Relaxed structures: Mg(OH)2 on Mo0.25W0.75Se2

In the stack, the two sheets are strained by up to about 3% to share a cell.

The stack (H26Mg13Mo3O26Se24W9), relaxed in r2SCAN+rVV10:
101
Lattice="11.3495 0 0 5.6748 9.829 0 0 0 24.0536" pbc="T T F"
Se 1.891 0 6.989
Se 7.567 0 6.991
Se 4.729 1.638 6.988
Se 10.404 1.638 6.989
Se 1.891 3.276 6.991
Se 7.566 3.277 6.988
Se 4.728 4.915 6.989
Se 10.404 4.915 6.989
Se 7.566 6.553 6.991
Se 13.241 6.553 6.989
Se 4.729 8.191 6.989
Se 10.404 8.19 6.989
Mo 0 0 8.667
W 5.67 -0.001 8.665
W 2.839 1.633 8.665
W 8.515 1.643 8.664
Mo 5.674 3.276 8.665
W 11.344 3.277 8.666
W 2.839 4.919 8.666
W 8.515 4.911 8.665
W 5.669 6.553 8.666
Mo 11.35 6.553 8.667
W 8.515 8.196 8.666
W 14.19 8.185 8.666
Se 1.891 0 10.347
Se 7.568 0 10.339
Se 4.729 1.637 10.341
Se 10.404 1.639 10.344
Se 1.891 3.275 10.342
Se 7.565 3.277 10.34
Se 4.728 4.913 10.343
Se 10.403 4.916 10.346
Se 7.566 6.554 10.341
Se 13.242 6.552 10.347
Se 4.729 8.191 10.347
Se 10.405 8.191 10.345
H 9.914 0.676 13.068
H 1.62 1.429 13.067
H 4.675 2.184 13.07
H 7.73 2.944 13.069
H 10.786 3.7 13.067
H 13.842 4.453 13.067
H 5.546 5.21 13.069
H 8.603 5.967 13.067
H 11.66 6.723 13.067
H 14.716 7.478 13.066
H 6.421 8.235 13.066
H 9.478 8.99 13.066
H 12.535 9.747 13.069
O 9.909 0.674 14.029
O 1.615 1.428 14.028
O 4.675 2.185 14.031
O 7.731 2.944 14.03
O 10.786 3.702 14.028
O 13.846 4.456 14.028
O 5.553 5.211 14.03
O 8.605 5.966 14.028
O 11.661 6.726 14.028
O 14.719 7.477 14.027
O 6.421 8.234 14.027
O 9.472 8.989 14.027
O 12.53 9.747 14.029
Mg 0.297 0.166 15.061
Mg 3.357 0.913 15.061
Mg 6.426 1.687 15.057
Mg 9.468 2.451 15.061
Mg 12.532 3.195 15.06
Mg 4.247 3.941 15.061
Mg 7.295 4.711 15.064
Mg 10.354 5.475 15.061
Mg 13.421 6.22 15.061
Mg 5.122 6.972 15.067
Mg 8.164 7.726 15.064
Mg 11.217 8.492 15.058
Mg 14.28 9.235 15.055
O 5.11 0.424 16.089
O 8.168 1.178 16.088
O 11.221 1.934 16.089
O 2.929 2.688 16.089
O 5.988 3.447 16.091
O 9.039 4.208 16.09
O 12.097 4.961 16.089
O 3.807 5.712 16.09
O 6.859 6.471 16.091
O 9.912 7.23 16.09
O 12.969 7.981 16.088
O 16.024 8.735 16.09
O 7.726 9.491 16.089
H 5.112 0.422 17.049
H 8.167 1.178 17.049
H 11.223 1.934 17.049
H 2.929 2.69 17.049
H 12.096 4.959 17.049
H 12.969 7.983 17.048
H 16.024 8.739 17.05
H 7.731 9.495 17.049
H 5.985 3.446 17.05
H 9.041 4.202 17.05
H 3.802 5.714 17.05
H 6.858 6.471 17.051
H 9.914 7.227 17.05
